Relaxed structures: Fm-3m MgO(100) on P42/ncm AuI(001)

10 cells of MgO(100) on 5 of AuI(001), with [021] along [120]; the film is strained by +2.2% and +2.2% in the plane and −1.0% along its normal. The learned potential PET-MAD placed the film on the substrate, for up to three pairs of terminations. DFT then relaxed up to 6 Å on each side of the interface, with the rest of the substrate held and the rest of the film rigid, and the same atoms of each slab alone.

The interface (30 Au, 30 I, 90 Mg and 90 O atoms), relaxed in r2SCAN+rVV10:
240
Lattice="4.2777 8.5554 0 -8.5554 4.2777 0 0 0 51.2" pbc="T T F"
I -4.277 2.143 6.54
I 0 2.143 6.54
I -4.277 6.42 6.54
I 0 6.42 6.54
I -4.277 10.698 6.54
Au -5.343 3.21 8.706
Au -1.066 3.21 8.706
Au -7.489 5.349 8.704
Au -3.212 5.349 8.704
Au 1.066 5.349 8.704
Au -5.343 7.488 8.706
Au -1.066 7.488 8.706
Au 3.212 7.488 8.706
Au -3.212 9.627 8.704
Au 1.066 9.627 8.704
I -6.417 4.278 10.866
I -2.139 4.278 10.866
I 2.139 4.278 10.866
I -2.139 8.555 10.866
I 2.139 8.555 10.866
I -4.278 2.139 13.573
I 0 2.139 13.573
I -4.278 6.417 13.573
I 0 6.417 13.573
I -4.278 10.694 13.573
Au -1.069 1.069 15.719
Au -3.208 3.208 15.719
Au 1.069 3.208 15.719
Au -5.347 5.347 15.719
Au -1.069 5.347 15.719
Au -3.208 7.486 15.719
Au 1.069 7.486 15.719
Au -5.347 9.625 15.719
Au -1.069 9.625 15.719
Au -3.208 11.764 15.719
I -6.417 4.278 17.865
I -2.139 4.278 17.865
I 2.139 4.278 17.865
I -2.139 8.555 17.865
I 2.139 8.555 17.865
I 0.023 2.14 20.563
I -4.271 6.415 20.57
I -0.016 6.411 20.561
I -4.289 10.7 20.598
I 0.016 10.684 20.601
Au -5.328 3.23 22.726
Au -1.073 3.199 22.697
Au -7.482 5.336 22.717
Au -3.188 5.356 22.719
Au 1.08 5.353 22.696
Au -5.358 7.469 22.717
Au -1.067 7.489 22.716
Au 3.165 7.528 22.717
Au -3.224 9.601 22.724
Au 1.119 9.576 22.716
I -6.474 4.22 24.876
I -2.133 4.262 24.858
I 2.134 4.279 24.855
I -2.076 8.61 24.871
I 2.145 8.556 24.939
O -1.705 3.018 28.047
O -7.696 3.877 28.049
O 1.717 5.587 28.047
O 2.145 8.58 28.05
O -0.847 9.006 28.049
Mg -0.415 1.314 28.085
Mg -3.423 1.745 28.087
O 1.29 2.593 28.054
O -4.702 3.446 28.051
Mg 0.006 4.303 28.087
Mg -2.997 4.735 28.095
Mg -5.976 5.169 28.089
O -1.278 6.012 28.054
O -4.272 6.441 28.057
Mg 0.427 7.291 28.085
Mg -2.567 7.714 28.089
Mg -5.546 8.149 28.095
O -3.841 9.437 28.051
Mg -2.133 10.719 28.09
Mg -5.121 11.138 28.088
O -0.423 1.309 30.148
O -3.416 1.736 30.148
Mg 1.289 2.592 30.144
Mg -1.705 3.019 30.144
Mg -4.702 3.447 30.145
Mg -7.694 3.877 30.143
O 0.006 4.303 30.15
Mg 1.717 5.586 30.144
Mg -1.277 6.013 30.145
Mg -4.272 6.442 30.149
O 3.428 6.869 30.148
O 0.435 7.297 30.149
Mg 2.145 8.58 30.144
Mg -0.849 9.006 30.143
Mg -3.841 9.436 30.145
O -2.133 10.719 30.15
O -2.989 4.729 30.152
O -5.983 5.159 30.151
O -2.56 7.724 30.151
O -5.554 8.154 30.152
Mg -0.422 1.308 32.223
Mg -3.416 1.736 32.223
O 1.29 2.592 32.221
O -1.705 3.019 32.221
O -4.7 3.447 32.222
O -7.694 3.875 32.221
Mg 0.006 4.303 32.224
Mg -2.988 4.73 32.224
Mg -5.983 5.158 32.224
O 1.718 5.586 32.221
O -1.277 6.013 32.221
O -4.271 6.441 32.222
Mg 3.429 6.869 32.223
Mg 0.434 7.297 32.223
Mg -2.56 7.725 32.224
Mg -5.555 8.153 32.224
O 2.145 8.58 32.221
O -0.849 9.008 32.221
O -3.843 9.436 32.222
Mg -2.133 10.719 32.224
O -0.421 1.308 34.297
O -3.416 1.736 34.297
Mg 1.29 2.591 34.297
Mg -1.705 3.019 34.297
Mg -4.699 3.447 34.297
Mg -7.693 3.875 34.297
O 0.007 4.303 34.297
O -2.988 4.73 34.297
O -5.982 5.158 34.297
Mg 1.718 5.586 34.297
Mg -1.277 6.014 34.297
Mg -4.271 6.441 34.297
O 3.429 6.869 34.297
O 0.434 7.297 34.297
O -2.56 7.725 34.297
O -5.554 8.152 34.297
Mg 2.145 8.58 34.297
Mg -0.849 9.008 34.297
Mg -3.843 9.436 34.297
O -2.132 10.719 34.297
Mg -0.421 1.308 36.37
Mg -3.416 1.736 36.37
O 1.29 2.591 36.37
O -1.705 3.019 36.37
O -4.699 3.447 36.37
O -7.693 3.875 36.37
Mg 0.007 4.303 36.37
Mg -2.988 4.73 36.37
Mg -5.982 5.158 36.37
O 1.718 5.586 36.37
O -1.277 6.014 36.37
O -4.271 6.441 36.37
Mg 3.429 6.869 36.37
Mg 0.434 7.297 36.37
Mg -2.56 7.725 36.37
Mg -5.554 8.152 36.37
O 2.145 8.58 36.37
O -0.849 9.008 36.37
O -3.843 9.436 36.37
Mg -2.132 10.719 36.37
O -0.421 1.308 38.442
O -3.416 1.736 38.442
Mg 1.29 2.591 38.442
Mg -1.705 3.019 38.442
Mg -4.699 3.447 38.442
Mg -7.693 3.875 38.442
O 0.007 4.303 38.442
O -2.988 4.73 38.442
O -5.982 5.158 38.442
Mg 1.718 5.586 38.442
Mg -1.277 6.014 38.442
Mg -4.271 6.441 38.442
O 3.429 6.869 38.442
O 0.434 7.297 38.442
O -2.56 7.725 38.442
O -5.554 8.152 38.442
Mg 2.145 8.58 38.442
Mg -0.849 9.008 38.442
Mg -3.843 9.436 38.442
O -2.132 10.719 38.442
Mg -0.424 1.308 40.517
Mg -3.419 1.736 40.517
O 1.288 2.591 40.502
O -1.707 3.019 40.502
O -4.701 3.446 40.502
O -7.696 3.874 40.502
Mg 0.003 4.303 40.517
Mg -2.991 4.73 40.517
Mg -5.985 5.158 40.517
O 1.715 5.585 40.502
O -1.279 6.013 40.502
O -4.273 6.441 40.502
Mg 3.426 6.869 40.517
Mg 0.431 7.297 40.517
Mg -2.563 7.725 40.517
Mg -5.558 8.152 40.517
O 2.143 8.58 40.502
O -0.851 9.007 40.502
O -3.846 9.435 40.502
Mg -2.135 10.719 40.517
O -0.424 1.308 42.572
O -3.419 1.735 42.572
Mg 1.288 2.592 42.59
Mg -1.706 3.02 42.59
Mg -4.701 3.448 42.59
Mg -7.695 3.876 42.59
O 0.003 4.302 42.572
O -2.991 4.73 42.572
O -5.986 5.157 42.572
Mg 1.716 5.587 42.59
Mg -1.278 6.015 42.59
Mg -4.273 6.442 42.59
O 3.425 6.869 42.572
O 0.431 7.296 42.572
O -2.563 7.724 42.572
O -5.558 8.152 42.572
Mg 2.144 8.581 42.59
Mg -0.851 9.009 42.59
Mg -3.845 9.437 42.59
O -2.136 10.719 42.572
Mg -0.424 1.308 44.654
Mg -3.418 1.736 44.654
O 1.288 2.591 44.676
O -1.707 3.019 44.676
O -4.701 3.447 44.676
O -7.696 3.875 44.676
Mg 0.004 4.303 44.654
Mg -2.99 4.731 44.654
Mg -5.985 5.158 44.654
O 1.716 5.586 44.676
O -1.279 6.013 44.676
O -4.273 6.441 44.676
Mg 3.426 6.87 44.654
Mg 0.432 7.297 44.654
Mg -2.562 7.725 44.654
Mg -5.557 8.153 44.654
O 2.143 8.58 44.676
O -0.851 9.008 44.676
O -3.845 9.436 44.676
Mg -2.135 10.719 44.654

The strained slab of Fm-3m MgO(100) alone (90 Mg and 90 O atoms), relaxed in r2SCAN+rVV10:
180
Lattice="4.2777 8.5554 0 -8.5554 4.2777 0 0 0 30.24" pbc="T T F"
Mg -0.419 1.308 6.842
Mg -3.414 1.736 6.842
O 1.292 2.591 6.798
O -1.703 3.019 6.798
O -4.697 3.447 6.798
O -7.691 3.875 6.798
Mg 0.009 4.302 6.842
Mg -2.986 4.73 6.842
Mg -5.98 5.158 6.842
O 1.72 5.586 6.798
O -1.275 6.013 6.798
O -4.269 6.441 6.798
Mg 3.431 6.869 6.842
Mg 0.436 7.297 6.842
Mg -2.558 7.725 6.842
Mg -5.553 8.152 6.842
O 2.147 8.58 6.798
O -0.847 9.008 6.798
O -3.842 9.436 6.798
Mg -2.13 10.719 6.842
O -0.419 1.308 8.901
O -3.414 1.736 8.901
Mg 1.292 2.591 8.893
Mg -1.703 3.019 8.893
Mg -4.697 3.447 8.893
Mg -7.691 3.875 8.893
O 0.009 4.302 8.901
O -2.986 4.73 8.901
O -5.98 5.158 8.901
Mg 1.72 5.586 8.893
Mg -1.275 6.013 8.893
Mg -4.269 6.441 8.893
O 3.431 6.869 8.901
O 0.436 7.297 8.901
O -2.558 7.725 8.901
O -5.552 8.152 8.901
Mg 2.147 8.58 8.893
Mg -0.847 9.008 8.893
Mg -3.841 9.436 8.893
O -2.13 10.719 8.901
Mg -0.419 1.308 10.974
Mg -3.413 1.736 10.974
O 1.292 2.591 10.972
O -1.702 3.019 10.972
O -4.697 3.447 10.972
O -7.691 3.875 10.972
Mg 0.009 4.302 10.974
Mg -2.986 4.73 10.974
Mg -5.98 5.158 10.974
O 1.72 5.586 10.972
O -1.275 6.013 10.972
O -4.269 6.441 10.972
Mg 3.431 6.869 10.974
Mg 0.436 7.297 10.974
Mg -2.558 7.724 10.974
Mg -5.552 8.152 10.974
O 2.148 8.58 10.972
O -0.847 9.008 10.972
O -3.841 9.435 10.972
Mg -2.13 10.719 10.974
O -0.419 1.308 13.048
O -3.413 1.736 13.048
Mg 1.292 2.591 13.048
Mg -1.702 3.019 13.048
Mg -4.697 3.447 13.048
Mg -7.691 3.875 13.048
O 0.009 4.302 13.048
O -2.986 4.73 13.048
O -5.98 5.158 13.048
Mg 1.72 5.586 13.048
Mg -1.274 6.013 13.048
Mg -4.269 6.441 13.048
O 3.431 6.869 13.048
O 0.437 7.297 13.048
O -2.558 7.724 13.048
O -5.552 8.152 13.048
Mg 2.148 8.58 13.048
Mg -0.847 9.008 13.048
Mg -3.841 9.436 13.048
O -2.13 10.719 13.048
Mg -0.419 1.308 15.12
Mg -3.413 1.736 15.12
O 1.292 2.591 15.12
O -1.702 3.019 15.12
O -4.697 3.447 15.12
O -7.691 3.875 15.12
Mg 0.009 4.302 15.12
Mg -2.986 4.73 15.12
Mg -5.98 5.158 15.12
O 1.72 5.586 15.12
O -1.274 6.013 15.12
O -4.269 6.441 15.12
Mg 3.431 6.869 15.12
Mg 0.437 7.297 15.12
Mg -2.558 7.724 15.12
Mg -5.552 8.152 15.12
O 2.148 8.58 15.12
O -0.847 9.008 15.12
O -3.841 9.436 15.12
Mg -2.13 10.719 15.12
O -0.419 1.308 17.192
O -3.413 1.736 17.192
Mg 1.292 2.591 17.192
Mg -1.702 3.019 17.192
Mg -4.697 3.447 17.192
Mg -7.691 3.875 17.192
O 0.009 4.302 17.192
O -2.986 4.73 17.192
O -5.98 5.158 17.192
Mg 1.72 5.586 17.192
Mg -1.274 6.013 17.192
Mg -4.269 6.441 17.192
O 3.431 6.869 17.192
O 0.437 7.297 17.192
O -2.558 7.724 17.192
O -5.552 8.152 17.192
Mg 2.148 8.58 17.192
Mg -0.847 9.008 17.192
Mg -3.841 9.436 17.192
O -2.13 10.719 17.192
Mg -0.422 1.308 19.267
Mg -3.416 1.736 19.267
O 1.29 2.591 19.252
O -1.704 3.018 19.252
O -4.699 3.446 19.252
O -7.693 3.874 19.252
Mg 0.006 4.302 19.267
Mg -2.989 4.73 19.267
Mg -5.983 5.158 19.267
O 1.718 5.585 19.252
O -1.276 6.013 19.252
O -4.271 6.441 19.252
Mg 3.428 6.869 19.267
Mg 0.434 7.297 19.267
Mg -2.561 7.724 19.267
Mg -5.555 8.152 19.267
O 2.146 8.579 19.252
O -0.849 9.007 19.252
O -3.843 9.435 19.252
Mg -2.133 10.719 19.267
O -0.422 1.307 21.322
O -3.417 1.735 21.322
Mg 1.291 2.592 21.341
Mg -1.704 3.02 21.341
Mg -4.698 3.448 21.341
Mg -7.693 3.875 21.341
O 0.006 4.302 21.322
O -2.989 4.729 21.322
O -5.983 5.157 21.322
Mg 1.718 5.586 21.341
Mg -1.276 6.014 21.341
Mg -4.27 6.442 21.341
O 3.428 6.868 21.322
O 0.433 7.296 21.322
O -2.561 7.724 21.322
O -5.555 8.152 21.322
Mg 2.146 8.581 21.341
Mg -0.848 9.009 21.341
Mg -3.843 9.436 21.341
O -2.133 10.718 21.322
Mg -0.421 1.308 23.404
Mg -3.416 1.736 23.404
O 1.29 2.591 23.426
O -1.704 3.019 23.426
O -4.699 3.447 23.426
O -7.693 3.874 23.426
Mg 0.007 4.303 23.404
Mg -2.988 4.73 23.404
Mg -5.982 5.158 23.404
O 1.718 5.585 23.426
O -1.276 6.013 23.426
O -4.271 6.441 23.426
Mg 3.429 6.869 23.404
Mg 0.434 7.297 23.404
Mg -2.56 7.725 23.404
Mg -5.554 8.152 23.404
O 2.146 8.58 23.426
O -0.849 9.008 23.426
O -3.843 9.435 23.426
Mg -2.132 10.719 23.404
